Relaxed structures from a DFT study of Pb at the Σ5 (210)[001] symmetric tilt grain boundary in fcc Cu

They can include metastable forms and reference structures, such as a clean host or a free molecule. Learned potentials proposed many of the starting structures, and made any amorphous part.

A periodic cell (Cu179Pb), relaxed in r2SCAN with the first 30 atoms held:
180
Lattice="10.727 0 0 3.5757 7.9954 0 0 0 24.6857" pbc="T T T"
Cu 2.682 3.903 0
Cu 6.257 3.903 0
Cu 9.833 3.903 0
Cu 4.47 7.901 0
Cu 8.045 7.901 0
Cu 11.621 7.901 0
Cu 4.47 2.358 1.133
Cu 8.045 2.358 1.133
Cu 11.621 2.358 1.133
Cu 6.257 6.355 1.133
Cu 9.833 6.355 1.133
Cu 13.409 6.355 1.133
Cu 2.682 0.771 1.672
Cu 6.257 0.771 1.672
Cu 9.833 0.771 1.672
Cu 4.47 4.769 1.672
Cu 8.045 4.769 1.672
Cu 11.621 4.769 1.672
Cu 2.682 0.771 23.013
Cu 6.257 0.771 23.013
Cu 9.833 0.771 23.013
Cu 4.47 4.769 23.013
Cu 8.045 4.769 23.013
Cu 11.621 4.769 23.013
Cu 4.47 2.358 23.553
Cu 8.045 2.358 23.553
Cu 11.621 2.358 23.553
Cu 6.257 6.355 23.553
Cu 9.833 6.355 23.553
Cu 13.409 6.355 23.553
Cu 2.683 3.208 2.55
Cu 6.258 3.209 2.551
Cu 9.832 3.208 2.551
Cu 4.469 7.207 2.553
Cu 8.045 7.206 2.552
Cu 11.622 7.205 2.554
Cu 0.893 1.569 3.395
Cu 4.471 1.568 3.391
Cu 8.045 1.568 3.392
Cu 2.684 5.568 3.392
Cu 6.255 5.57 3.391
Cu 9.834 5.569 3.392
Cu 4.471 3.989 4.138
Cu 8.043 3.988 4.136
Cu 11.622 3.987 4.136
Cu 6.257 7.987 4.143
Cu 9.836 7.983 4.14
Cu 13.407 7.984 4.147
Cu 2.686 2.391 4.943
Cu 6.258 2.389 4.944
Cu 9.828 2.389 4.946
Cu 8.045 6.39 4.944
Cu 4.468 6.393 4.95
Cu 11.623 6.383 4.952
Cu 0.889 0.786 5.764
Cu 4.476 0.784 5.755
Cu 8.042 0.78 5.76
Cu 2.685 4.785 5.756
Cu 6.257 4.788 5.752
Cu 9.829 4.782 5.75
Cu 4.478 3.188 6.526
Cu 8.038 3.186 6.525
Cu 11.62 3.19 6.515
Cu 6.26 7.191 6.534
Cu 9.836 7.174 6.531
Cu 13.403 7.18 6.544
Cu 2.694 1.591 7.332
Cu 6.263 1.579 7.341
Cu 9.815 1.583 7.341
Cu 4.477 5.587 7.338
Cu 8.042 5.587 7.331
Cu 11.616 5.57 7.351
Cu 2.697 3.993 8.134
Cu 6.263 3.988 8.135
Cu 9.813 3.992 8.13
Cu 4.466 7.984 8.147
Cu 8.067 7.981 8.14
Cu 11.602 7.963 8.157
Cu 11.614 2.429 8.849
Cu 4.504 2.406 8.907
Cu 8.019 2.397 8.911
Cu 6.268 6.416 8.907
Cu 9.824 6.391 8.921
Cu 13.407 6.385 8.918
Cu 9.781 0.74 9.718
Cu 2.732 0.781 9.697
Cu 4.524 4.797 9.731
Cu 8.002 4.805 9.724
Cu 6.256 0.759 9.769
Cu 11.611 4.787 9.764
Cu 6.267 3.203 10.644
Cu 2.806 3.311 10.552
Cu 9.702 3.302 10.555
Cu 4.502 7.163 10.595
Cu 8.03 7.226 10.623
Cu 11.605 7.181 10.662
Cu 4.473 1.626 11.215
Cu 8.04 1.597 11.214
Cu 2.72 5.645 11.214
Cu 6.276 5.61 11.223
Cu 9.774 5.652 11.216
Pb 0.895 1.737 11.392
Cu 6.234 0.042 12.352
Cu 4.487 4.038 12.358
Cu 8.036 4.006 12.357
Cu 11.607 4.304 12.361
Cu 6.361 7.904 12.427
Cu 13.322 7.909 12.426
Cu 8.042 1.543 13.493
Cu 4.465 1.568 13.496
Cu 6.287 5.533 13.501
Cu 9.782 5.546 13.496
Cu 2.697 5.55 13.504
Cu 0.889 1.436 13.79
Cu 6.263 3.133 14.037
Cu 11.575 7.11 14.048
Cu 2.662 3.144 14.063
Cu 9.839 3.134 14.066
Cu 4.489 7.07 14.095
Cu 8.067 7.144 14.09
Cu 6.256 0.713 14.941
Cu 4.48 4.684 14.932
Cu 8.043 4.69 14.949
Cu 11.606 4.708 14.939
Cu 2.754 0.694 15.006
Cu 9.752 0.671 14.994
Cu 4.482 2.348 15.781
Cu 8.033 2.343 15.777
Cu 6.272 6.334 15.783
Cu 9.825 6.335 15.781
Cu 13.397 6.329 15.78
Cu 11.616 2.39 15.883
Cu 2.692 3.937 16.538
Cu 6.258 3.929 16.533
Cu 9.818 3.934 16.549
Cu 4.468 7.943 16.515
Cu 8.072 7.922 16.566
Cu 11.589 7.911 16.555
Cu 4.473 5.542 17.331
Cu 8.043 5.532 17.349
Cu 11.616 5.524 17.344
Cu 2.698 1.546 17.366
Cu 6.258 1.539 17.351
Cu 9.813 1.538 17.361
Cu 13.408 7.145 18.144
Cu 6.255 7.151 18.148
Cu 8.036 3.146 18.16
Cu 4.476 3.153 18.157
Cu 11.62 3.159 18.195
Cu 9.833 7.134 18.171
Cu 8.039 0.746 18.935
Cu 0.891 0.754 18.92
Cu 4.476 0.752 18.938
Cu 9.826 4.746 18.936
Cu 2.689 4.752 18.927
Cu 6.254 4.752 18.925
Cu 2.687 2.365 19.747
Cu 6.256 2.362 19.745
Cu 9.827 2.362 19.746
Cu 4.471 6.363 19.731
Cu 8.038 6.359 19.741
Cu 11.625 6.354 19.739
Cu 4.472 3.967 20.547
Cu 8.04 3.966 20.549
Cu 6.255 7.966 20.542
Cu 13.409 7.962 20.541
Cu 11.622 3.97 20.558
Cu 9.833 7.96 20.552
Cu 0.894 1.553 21.293
Cu 4.471 1.553 21.299
Cu 8.044 1.551 21.297
Cu 2.688 5.551 21.294
Cu 6.254 5.552 21.294
Cu 9.83 5.552 21.294
Cu 2.683 3.199 22.136
Cu 6.257 3.2 22.136
Cu 9.832 3.199 22.135
Cu 4.47 7.197 22.13
Cu 8.043 7.196 22.134
Cu 11.623 7.194 22.132

A periodic cell (Cu179Pb), relaxed in r2SCAN with the first 30 atoms held:
180
Lattice="10.727 0 0 3.5757 7.9954 0 0 0 24.6857" pbc="T T T"
Cu 2.682 3.903 0
Cu 6.257 3.903 0
Cu 9.833 3.903 0
Cu 4.47 7.901 0
Cu 8.045 7.901 0
Cu 11.621 7.901 0
Cu 4.47 2.358 1.133
Cu 8.045 2.358 1.133
Cu 11.621 2.358 1.133
Cu 6.257 6.355 1.133
Cu 9.833 6.355 1.133
Cu 13.409 6.355 1.133
Cu 2.682 0.771 1.672
Cu 6.257 0.771 1.672
Cu 9.833 0.771 1.672
Cu 4.47 4.769 1.672
Cu 8.045 4.769 1.672
Cu 11.621 4.769 1.672
Cu 2.682 0.771 23.013
Cu 6.257 0.771 23.013
Cu 9.833 0.771 23.013
Cu 4.47 4.769 23.013
Cu 8.045 4.769 23.013
Cu 11.621 4.769 23.013
Cu 4.47 2.358 23.553
Cu 8.045 2.358 23.553
Cu 11.621 2.358 23.553
Cu 6.257 6.355 23.553
Cu 9.833 6.355 23.553
Cu 13.409 6.355 23.553
Cu 2.683 3.203 2.552
Cu 6.257 3.206 2.551
Cu 9.833 3.203 2.551
Cu 4.469 7.198 2.558
Cu 8.045 7.2 2.555
Cu 11.623 7.2 2.553
Cu 0.892 1.558 3.392
Cu 4.471 1.56 3.392
Cu 8.045 1.563 3.389
Cu 2.683 5.556 3.396
Cu 6.253 5.561 3.397
Cu 9.836 5.559 3.392
Cu 4.468 3.974 4.146
Cu 8.044 3.98 4.138
Cu 11.622 3.97 4.14
Cu 6.254 7.97 4.147
Cu 9.838 7.971 4.141
Cu 13.407 7.971 4.141
Cu 2.681 2.372 4.941
Cu 6.26 2.378 4.943
Cu 9.831 2.377 4.943
Cu 11.625 6.364 4.949
Cu 4.461 6.367 4.961
Cu 8.047 6.373 4.95
Cu 0.881 0.767 5.759
Cu 4.478 0.765 5.755
Cu 8.047 0.769 5.752
Cu 2.675 4.751 5.771
Cu 6.253 4.768 5.763
Cu 9.84 4.764 5.753
Cu 4.473 3.163 6.539
Cu 8.047 3.173 6.522
Cu 11.615 3.165 6.541
Cu 6.249 7.162 6.536
Cu 9.856 7.158 6.53
Cu 13.392 7.152 6.537
Cu 2.682 1.578 7.31
Cu 6.274 1.572 7.338
Cu 9.814 1.569 7.34
Cu 8.062 5.57 7.334
Cu 4.442 5.537 7.362
Cu 11.624 5.553 7.359
Cu 6.283 3.982 8.144
Cu 9.815 3.992 8.141
Cu 4.402 7.934 8.127
Cu 8.107 7.943 8.119
Cu 2.678 3.949 8.193
Cu 11.624 7.967 8.151
Cu 8.049 2.411 8.917
Cu 11.532 2.414 8.921
Cu 4.555 2.456 8.931
Cu 6.239 6.309 8.881
Cu 9.859 6.399 8.945
Cu 13.39 6.372 8.952
Cu 6.29 0.784 9.748
Cu 9.788 0.752 9.763
Cu 11.614 4.73 9.754
Cu 4.447 4.784 9.821
Cu 8.077 4.852 9.759
Pb 2.7 0.738 9.931
Cu 6.356 3.325 10.611
Cu 9.748 3.251 10.608
Cu 11.601 7.231 10.642
Cu 2.68 3.261 10.801
Cu 4.326 7.149 10.852
Cu 8.216 7.183 10.868
Cu 8.026 1.645 11.234
Cu 9.925 5.583 11.247
Cu 6.282 5.686 11.223
Cu 11.398 1.708 11.298
Cu 4.723 1.772 11.305
Cu 2.563 5.61 11.251
Cu 6.343 0.068 12.427
Cu 9.746 0.056 12.411
Cu 11.582 4.026 12.398
Cu 4.498 4.126 12.363
Cu 8.064 4.089 12.364
Cu 6.254 7.97 12.546
Cu 4.456 1.548 13.537
Cu 0.901 1.553 13.541
Cu 8.05 1.607 13.513
Cu 2.666 5.572 13.511
Cu 6.265 5.578 13.503
Cu 9.842 5.584 13.514
Cu 2.687 3.163 14.024
Cu 6.244 3.168 14.025
Cu 9.838 3.167 14.055
Cu 4.439 7.149 14.064
Cu 8.073 7.155 14.072
Cu 11.622 7.169 14.094
Cu 4.467 4.73 14.932
Cu 8.047 4.725 14.932
Cu 11.621 4.728 14.945
Cu 2.679 0.735 14.983
Cu 6.269 0.748 14.957
Cu 9.822 0.743 14.958
Cu 4.469 2.379 15.783
Cu 8.043 2.381 15.784
Cu 11.622 2.379 15.789
Cu 6.257 6.369 15.773
Cu 9.835 6.372 15.785
Cu 13.405 6.37 15.783
Cu 2.683 3.955 16.523
Cu 6.255 3.957 16.52
Cu 9.832 3.957 16.531
Cu 4.462 7.954 16.536
Cu 8.052 7.955 16.537
Cu 11.62 7.956 16.548
Cu 6.257 1.565 17.346
Cu 9.832 1.564 17.346
Cu 4.47 5.556 17.335
Cu 8.043 5.556 17.334
Cu 11.621 5.557 17.341
Cu 2.682 1.565 17.351
Cu 6.257 7.166 18.145
Cu 4.471 3.17 18.152
Cu 8.043 3.17 18.152
Cu 11.621 3.169 18.155
Cu 9.833 7.164 18.156
Cu 13.408 7.164 18.155
Cu 0.893 0.769 18.925
Cu 4.47 0.768 18.925
Cu 8.044 0.769 18.929
Cu 2.683 4.765 18.92
Cu 6.258 4.765 18.918
Cu 9.832 4.766 18.921
Cu 2.683 2.377 19.739
Cu 6.256 2.376 19.738
Cu 9.832 2.377 19.738
Cu 4.471 6.373 19.733
Cu 8.043 6.372 19.733
Cu 11.621 6.372 19.736
Cu 4.471 3.977 20.543
Cu 8.044 3.977 20.543
Cu 11.621 3.977 20.543
Cu 6.257 7.974 20.541
Cu 9.833 7.974 20.545
Cu 13.409 7.974 20.544
Cu 0.895 1.561 21.292
Cu 4.47 1.56 21.293
Cu 8.045 1.56 21.294
Cu 2.684 5.558 21.29
Cu 6.258 5.558 21.29
Cu 9.832 5.558 21.291
Cu 2.682 3.204 22.132
Cu 6.258 3.204 22.132
Cu 9.833 3.203 22.133
Cu 4.47 7.201 22.132
Cu 8.045 7.2 22.131
Cu 11.621 7.2 22.132

A periodic cell (Cu179Pb), relaxed in r2SCAN with the first 30 atoms held:
180
Lattice="10.727 0 0 3.5757 7.9954 0 0 0 24.6857" pbc="T T T"
Cu 2.682 3.903 0
Cu 6.257 3.903 0
Cu 9.833 3.903 0
Cu 4.47 7.901 0
Cu 8.045 7.901 0
Cu 11.621 7.901 0
Cu 4.47 2.358 1.133
Cu 8.045 2.358 1.133
Cu 11.621 2.358 1.133
Cu 6.257 6.355 1.133
Cu 9.833 6.355 1.133
Cu 13.409 6.355 1.133
Cu 2.682 0.771 1.672
Cu 6.257 0.771 1.672
Cu 9.833 0.771 1.672
Cu 4.47 4.769 1.672
Cu 8.045 4.769 1.672
Cu 11.621 4.769 1.672
Cu 2.682 0.771 23.013
Cu 6.257 0.771 23.013
Cu 9.833 0.771 23.013
Cu 4.47 4.769 23.013
Cu 8.045 4.769 23.013
Cu 11.621 4.769 23.013
Cu 4.47 2.358 23.553
Cu 8.045 2.358 23.553
Cu 11.621 2.358 23.553
Cu 6.257 6.355 23.553
Cu 9.833 6.355 23.553
Cu 13.409 6.355 23.553
Cu 6.258 3.199 2.549
Cu 9.829 3.194 2.55
Cu 2.687 3.198 2.551
Cu 4.47 7.2 2.558
Cu 8.044 7.196 2.551
Cu 11.623 7.19 2.557
Cu 8.039 1.546 3.389
Cu 0.891 1.552 3.4
Cu 4.478 1.55 3.389
Cu 9.827 5.547 3.386
Cu 2.689 5.554 3.392
Cu 6.256 5.555 3.392
Cu 4.479 3.965 4.139
Cu 8.036 3.961 4.135
Cu 11.62 3.967 4.115
Cu 9.834 7.947 4.138
Cu 6.261 7.965 4.147
Cu 13.402 7.956 4.154
Cu 2.699 2.36 4.939
Cu 6.261 2.356 4.947
Cu 9.811 2.357 4.942
Cu 8.043 6.357 4.946
Cu 11.615 6.341 4.955
Cu 4.476 6.362 4.954
Cu 2.696 4.752 5.75
Cu 9.811 4.753 5.746
Cu 0.89 0.745 5.767
Cu 4.499 0.742 5.752
Cu 8.016 0.728 5.759
Cu 6.264 4.748 5.759
Cu 11.616 3.178 6.444
Cu 4.497 3.149 6.538
Cu 8.023 3.145 6.54
Cu 6.271 7.148 6.537
Cu 13.4 7.124 6.546
Cu 9.828 7.133 6.555
Cu 2.757 1.524 7.302
Cu 9.75 1.5 7.309
Cu 4.507 5.542 7.349
Cu 6.26 1.543 7.371
Cu 11.61 5.544 7.363
Cu 8.021 5.56 7.353
Cu 2.766 4.025 8.136
Cu 9.739 4.022 8.131
Cu 6.267 3.943 8.184
Cu 4.48 7.861 8.157
Cu 8.054 7.947 8.175
Cu 11.603 7.924 8.195
Cu 6.282 6.351 8.945
Cu 13.412 6.371 8.94
Cu 4.469 2.381 8.957
Cu 8.049 2.358 8.962
Pb 11.608 2.401 8.99
Cu 9.808 6.374 8.957
Cu 2.763 0.668 9.845
Cu 6.245 0.74 9.767
Cu 8.048 4.716 9.803
Cu 4.476 4.754 9.798
Cu 11.617 4.865 9.836
Cu 9.756 0.652 9.881
Cu 6.246 3.203 10.66
Cu 4.496 7.164 10.688
Cu 8.076 7.164 10.696
Cu 11.563 7.175 10.744
Cu 9.769 3.145 10.935
Cu 2.757 3.208 10.874
Cu 4.524 1.583 11.247
Cu 2.7 5.645 11.239
Cu 6.278 5.608 11.237
Cu 7.955 1.579 11.25
Cu 9.797 5.57 11.253
Cu 0.927 1.504 11.363
Cu 2.723 0.043 12.4
Cu 6.235 0.036 12.402
Cu 9.814 0.063 12.4
Cu 4.525 4.091 12.395
Cu 7.978 4.069 12.405
Cu 11.632 4.098 12.404
Cu 4.474 1.617 13.511
Cu 8.037 1.612 13.511
Cu 2.689 5.615 13.506
Cu 6.258 5.625 13.512
Cu 9.822 5.609 13.514
Cu 0.893 1.629 13.583
Cu 2.696 3.209 14.038
Cu 9.818 3.205 14.031
Cu 4.47 7.208 14.049
Cu 6.253 3.202 14.077
Cu 8.048 7.198 14.074
Cu 11.615 7.191 14.052
Cu 6.257 0.765 14.943
Cu 9.818 0.767 14.95
Cu 4.472 4.774 14.944
Cu 8.039 4.767 14.947
Cu 11.621 4.761 14.937
Cu 2.693 0.77 14.951
Cu 4.469 2.408 15.78
Cu 8.043 2.406 15.778
Cu 11.619 2.418 15.807
Cu 6.255 6.406 15.782
Cu 9.834 6.399 15.78
Cu 13.406 6.402 15.773
Cu 2.685 3.986 16.526
Cu 6.255 3.986 16.537
Cu 9.829 3.984 16.526
Cu 4.467 7.986 16.525
Cu 8.049 7.982 16.537
Cu 11.616 7.979 16.531
Cu 2.684 1.587 17.343
Cu 6.257 1.585 17.339
Cu 9.829 1.586 17.343
Cu 4.468 5.586 17.339
Cu 8.044 5.584 17.34
Cu 11.622 5.58 17.337
Cu 13.407 7.187 18.147
Cu 4.469 3.19 18.152
Cu 8.043 3.189 18.151
Cu 11.621 3.193 18.16
Cu 6.256 7.188 18.15
Cu 9.833 7.184 18.152
Cu 0.893 0.786 18.921
Cu 4.471 0.786 18.924
Cu 8.044 0.785 18.923
Cu 2.683 4.783 18.921
Cu 6.256 4.785 18.924
Cu 9.832 4.783 18.92
Cu 2.682 2.39 19.736
Cu 6.257 2.39 19.735
Cu 9.832 2.391 19.736
Cu 4.468 6.389 19.734
Cu 8.044 6.388 19.735
Cu 11.622 6.387 19.734
Cu 4.47 3.988 20.544
Cu 8.045 3.988 20.543
Cu 11.621 3.988 20.545
Cu 6.257 7.986 20.543
Cu 9.834 7.984 20.543
Cu 13.408 7.985 20.541
Cu 0.894 1.569 21.291
Cu 4.471 1.568 21.292
Cu 8.045 1.569 21.291
Cu 2.683 5.566 21.291
Cu 6.257 5.567 21.291
Cu 9.834 5.566 21.29
Cu 2.682 3.207 22.132
Cu 6.258 3.208 22.132
Cu 9.833 3.208 22.132
Cu 4.469 7.206 22.132
Cu 8.045 7.205 22.132
Cu 11.621 7.205 22.133

A slab (Cu179Pb), relaxed in r2SCAN with the first 30 atoms held:
180
Lattice="10.727 0 0 3.5757 7.9954 0 0 0 36.25" pbc="T T F"
Cu 2.678 0.809 16.051
Cu 6.254 0.809 16.051
Cu 9.829 0.809 16.051
Cu 4.466 4.806 16.051
Cu 8.042 4.806 16.051
Cu 11.617 4.806 16.051
Cu 4.466 2.399 16.594
Cu 8.042 2.399 16.594
Cu 11.617 2.399 16.594
Cu 6.254 6.396 16.594
Cu 9.829 6.396 16.594
Cu 13.405 6.396 16.594
Cu 2.678 3.949 17.728
Cu 6.254 3.949 17.728
Cu 9.829 3.949 17.728
Cu 4.466 7.947 17.728
Cu 8.042 7.947 17.728
Cu 11.617 7.947 17.728
Cu 4.466 2.401 18.861
Cu 8.042 2.401 18.861
Cu 11.617 2.401 18.861
Cu 6.254 6.399 18.861
Cu 9.829 6.399 18.861
Cu 13.405 6.399 18.861
Cu 2.678 0.811 19.405
Cu 6.254 0.811 19.405
Cu 9.829 0.811 19.405
Cu 4.466 4.809 19.405
Cu 8.042 4.809 19.405
Cu 11.617 4.809 19.405
Cu 0.887 1.621 6.49
Cu 4.463 1.62 6.491
Cu 8.039 1.621 6.491
Cu 2.676 5.618 6.491
Cu 6.251 5.618 6.491
Cu 9.826 5.619 6.49
Cu 2.675 3.202 7.164
Cu 6.251 3.202 7.165
Cu 9.826 3.203 7.163
Cu 4.463 7.2 7.165
Cu 8.038 7.2 7.165
Cu 11.614 7.2 7.164
Cu 2.675 0.787 7.913
Cu 6.251 0.786 7.913
Cu 9.827 0.787 7.913
Cu 4.463 4.784 7.914
Cu 8.039 4.785 7.914
Cu 11.614 4.784 7.912
Cu 4.463 2.421 8.767
Cu 8.039 2.421 8.768
Cu 11.614 2.421 8.767
Cu 6.251 6.419 8.768
Cu 9.827 6.418 8.768
Cu 13.403 6.418 8.768
Cu 0.888 0.017 9.562
Cu 4.463 0.016 9.561
Cu 8.04 0.016 9.56
Cu 2.675 4.014 9.56
Cu 6.252 4.014 9.561
Cu 9.827 4.014 9.56
Cu 2.676 1.606 10.351
Cu 6.252 1.605 10.351
Cu 9.828 1.606 10.351
Cu 4.464 5.603 10.352
Cu 8.04 5.603 10.351
Cu 11.616 5.603 10.351
Cu 4.465 3.205 11.158
Cu 8.041 3.205 11.159
Cu 11.616 3.205 11.158
Cu 6.253 7.203 11.159
Cu 9.829 7.203 11.158
Cu 13.404 7.203 11.159
Cu 0.889 0.811 11.954
Cu 4.465 0.811 11.953
Cu 8.041 0.811 11.952
Cu 2.677 4.808 11.952
Cu 6.253 4.808 11.953
Cu 9.828 4.808 11.952
Cu 2.677 2.417 12.757
Cu 6.252 2.416 12.757
Cu 9.829 2.416 12.758
Cu 4.465 6.414 12.758
Cu 8.041 6.414 12.757
Cu 11.616 6.414 12.757
Cu 2.677 0.017 13.564
Cu 6.253 0.017 13.564
Cu 9.828 0.017 13.565
Cu 4.465 4.015 13.563
Cu 8.04 4.015 13.565
Cu 11.616 4.015 13.565
Cu 0.89 1.602 14.328
Cu 4.465 1.601 14.328
Cu 8.04 1.602 14.326
Cu 2.677 5.599 14.326
Cu 6.253 5.599 14.327
Cu 9.829 5.599 14.326
Cu 2.679 3.241 15.162
Cu 6.254 3.241 15.162
Cu 9.829 3.241 15.162
Cu 4.466 7.239 15.163
Cu 8.042 7.239 15.162
Cu 11.617 7.239 15.162
Cu 2.677 3.241 20.294
Cu 6.254 3.241 20.293
Cu 9.831 3.242 20.295
Cu 4.466 7.239 20.293
Cu 8.04 7.239 20.295
Cu 11.618 7.239 20.294
Cu 0.891 1.602 21.131
Cu 4.465 1.602 21.131
Cu 8.041 1.602 21.133
Cu 2.679 5.6 21.135
Cu 6.252 5.599 21.132
Cu 9.828 5.6 21.133
Cu 2.677 0.018 21.893
Cu 6.252 0.018 21.885
Cu 9.829 0.02 21.885
Cu 4.464 4.016 21.886
Cu 8.04 4.016 21.885
Cu 11.617 4.02 21.889
Cu 2.677 2.419 22.702
Cu 6.251 2.418 22.701
Cu 9.828 2.421 22.701
Cu 4.467 6.417 22.704
Cu 8.037 6.415 22.704
Cu 11.616 6.417 22.701
Cu 0.888 0.812 23.507
Cu 4.463 0.813 23.507
Cu 8.039 0.812 23.506
Cu 2.679 4.81 23.514
Cu 6.25 4.809 23.507
Cu 9.825 4.813 23.511
Cu 4.464 3.213 24.294
Cu 8.038 3.214 24.291
Cu 11.616 3.212 24.289
Cu 6.251 7.21 24.305
Cu 9.826 7.212 24.29
Cu 13.405 7.211 24.289
Cu 2.676 1.608 25.106
Cu 6.249 1.612 25.101
Cu 9.828 1.61 25.098
Cu 4.465 5.611 25.109
Cu 8.035 5.612 25.108
Cu 11.616 5.608 25.1
Cu 0.888 0.009 25.907
Cu 4.46 0.008 25.907
Cu 8.04 0.006 25.899
Cu 2.673 4 25.907
Cu 6.25 4.01 25.906
Cu 9.829 4.005 25.898
Cu 4.458 2.416 26.695
Cu 8.039 2.418 26.687
Cu 11.615 2.418 26.694
Cu 6.247 6.425 26.717
Cu 9.828 6.417 26.69
Cu 13.401 6.417 26.692
Cu 2.671 0.816 27.518
Cu 6.251 0.82 27.48
Cu 9.825 0.823 27.482
Cu 4.455 4.814 27.488
Cu 8.042 4.823 27.484
Cu 11.614 4.821 27.488
Cu 2.669 3.184 28.348
Cu 6.257 3.185 28.333
Cu 9.82 3.199 28.332
Cu 4.469 7.188 28.347
Cu 8.028 7.192 28.345
Cu 11.613 7.187 28.343
Cu 0.856 1.633 29.091
Cu 4.484 1.631 29.09
Cu 8.041 1.609 29.083
Cu 2.673 5.606 29.085
Cu 6.251 5.568 29.085
Cu 9.822 5.611 29.086
Cu 6.252 0.033 29.764
Cu 9.823 0.027 29.765
Cu 4.459 4.025 29.772
Cu 8.045 4.02 29.768
Cu 11.606 4.036 29.77
Pb 2.67 0.007 30.412

A slab (Cu180Pb), relaxed in r2SCAN with the first 30 atoms held:
181
Lattice="10.727 0 0 3.5757 7.9954 0 0 0 36.25" pbc="T T F"
Cu 2.678 0.809 16.051
Cu 6.254 0.809 16.051
Cu 9.829 0.809 16.051
Cu 4.466 4.806 16.051
Cu 8.042 4.806 16.051
Cu 11.617 4.806 16.051
Cu 4.466 2.399 16.594
Cu 8.042 2.399 16.594
Cu 11.617 2.399 16.594
Cu 6.254 6.396 16.594
Cu 9.829 6.396 16.594
Cu 13.405 6.396 16.594
Cu 2.678 3.949 17.728
Cu 6.254 3.949 17.728
Cu 9.829 3.949 17.728
Cu 4.466 7.947 17.728
Cu 8.042 7.947 17.728
Cu 11.617 7.947 17.728
Cu 4.466 2.401 18.861
Cu 8.042 2.401 18.861
Cu 11.617 2.401 18.861
Cu 6.254 6.399 18.861
Cu 9.829 6.399 18.861
Cu 13.405 6.399 18.861
Cu 2.678 0.811 19.405
Cu 6.254 0.811 19.405
Cu 9.829 0.811 19.405
Cu 4.466 4.809 19.405
Cu 8.042 4.809 19.405
Cu 11.617 4.809 19.405
Pb 2.674 0.022 5.179
Cu 6.251 5.594 6.449
Cu 0.85 1.628 6.464
Cu 4.498 1.634 6.464
Cu 8.039 1.624 6.496
Cu 2.65 5.6 6.479
Cu 9.849 5.603 6.481
Cu 2.67 3.193 7.147
Cu 4.42 7.186 7.127
Cu 8.081 7.192 7.127
Cu 6.26 3.208 7.176
Cu 9.821 3.206 7.172
Cu 11.615 7.199 7.175
Cu 6.26 0.792 7.928
Cu 9.816 0.791 7.928
Cu 4.458 4.774 7.899
Cu 8.041 4.795 7.911
Cu 11.615 4.774 7.918
Cu 2.675 0.821 7.967
Cu 6.247 6.425 8.746
Cu 4.473 2.424 8.77
Cu 8.041 2.425 8.774
Cu 11.603 2.422 8.773
Cu 9.832 6.415 8.769
Cu 13.402 6.41 8.768
Cu 0.881 0.013 9.551
Cu 4.47 0.013 9.55
Cu 8.041 0.013 9.569
Cu 2.676 4.003 9.551
Cu 6.253 4.029 9.55
Cu 9.826 4.017 9.567
Cu 4.465 5.606 10.337
Cu 8.038 5.612 10.341
Cu 2.678 1.611 10.36
Cu 6.254 1.612 10.355
Cu 9.825 1.609 10.359
Cu 11.618 5.6 10.356
Cu 6.252 7.206 11.148
Cu 4.469 3.211 11.16
Cu 8.037 3.211 11.16
Cu 11.617 3.209 11.165
Cu 9.829 7.207 11.16
Cu 13.405 7.203 11.161
Cu 0.889 0.811 11.949
Cu 4.466 0.812 11.95
Cu 2.684 4.807 11.945
Cu 6.251 4.811 11.948
Cu 8.04 0.811 11.956
Cu 9.823 4.812 11.952
Cu 2.679 2.42 12.761
Cu 6.253 2.418 12.761
Cu 9.828 2.42 12.758
Cu 4.466 6.415 12.752
Cu 8.039 6.414 12.752
Cu 11.617 6.414 12.756
Cu 2.677 0.017 13.561
Cu 6.252 0.016 13.566
Cu 9.831 0.018 13.566
Cu 4.467 4.016 13.569
Cu 8.039 4.015 13.57
Cu 11.618 4.019 13.562
Cu 0.89 1.602 14.326
Cu 4.465 1.602 14.326
Cu 8.041 1.601 14.328
Cu 2.679 5.599 14.324
Cu 6.252 5.6 14.325
Cu 9.829 5.599 14.327
Cu 2.677 3.242 15.163
Cu 6.254 3.241 15.166
Cu 9.831 3.241 15.162
Cu 4.466 7.238 15.164
Cu 8.04 7.238 15.161
Cu 11.618 7.237 15.161
Cu 2.678 3.241 20.295
Cu 6.253 3.241 20.295
Cu 9.828 3.241 20.293
Cu 4.465 7.239 20.294
Cu 8.042 7.239 20.294
Cu 11.617 7.238 20.294
Cu 0.889 1.602 21.132
Cu 4.465 1.603 21.132
Cu 8.04 1.603 21.133
Cu 2.677 5.6 21.133
Cu 6.253 5.6 21.132
Cu 9.829 5.599 21.133
Cu 2.677 0.019 21.884
Cu 6.252 0.019 21.886
Cu 9.827 0.019 21.885
Cu 4.464 4.017 21.886
Cu 8.04 4.016 21.885
Cu 11.615 4.016 21.885
Cu 2.675 2.418 22.703
Cu 6.251 2.418 22.703
Cu 9.826 2.418 22.702
Cu 4.463 6.416 22.703
Cu 8.039 6.416 22.703
Cu 11.614 6.415 22.703
Cu 0.887 0.811 23.506
Cu 4.462 0.811 23.506
Cu 8.038 0.811 23.507
Cu 2.674 4.808 23.507
Cu 6.251 4.809 23.507
Cu 9.826 4.808 23.507
Cu 4.463 3.212 24.292
Cu 8.038 3.211 24.291
Cu 11.614 3.211 24.291
Cu 6.25 7.209 24.291
Cu 9.826 7.209 24.292
Cu 13.402 7.209 24.291
Cu 2.674 1.608 25.103
Cu 6.25 1.608 25.103
Cu 9.826 1.608 25.102
Cu 4.462 5.606 25.102
Cu 8.038 5.606 25.103
Cu 11.613 5.606 25.102
Cu 0.886 0.005 25.904
Cu 4.461 0.006 25.903
Cu 8.037 0.005 25.905
Cu 2.673 4.003 25.904
Cu 6.249 4.003 25.904
Cu 9.825 4.003 25.904
Cu 4.46 2.418 26.694
Cu 8.036 2.418 26.693
Cu 11.611 2.418 26.693
Cu 6.248 6.416 26.693
Cu 9.824 6.416 26.694
Cu 13.399 6.416 26.693
Cu 2.671 0.823 27.488
Cu 6.248 0.823 27.488
Cu 9.823 0.823 27.489
Cu 4.459 4.82 27.488
Cu 8.036 4.82 27.489
Cu 11.611 4.82 27.489
Cu 2.671 3.188 28.343
Cu 6.247 3.188 28.343
Cu 9.822 3.188 28.343
Cu 4.459 7.185 28.343
Cu 8.035 7.186 28.342
Cu 11.61 7.185 28.343
Cu 0.883 1.607 29.088
Cu 4.459 1.607 29.088
Cu 8.035 1.607 29.089
Cu 2.671 5.604 29.088
Cu 6.247 5.604 29.087
Cu 9.822 5.604 29.089
Cu 2.672 0.025 29.765
Cu 6.247 0.026 29.766
Cu 9.822 0.025 29.766
Cu 4.459 4.023 29.766
Cu 8.035 4.023 29.767
Cu 11.61 4.023 29.767
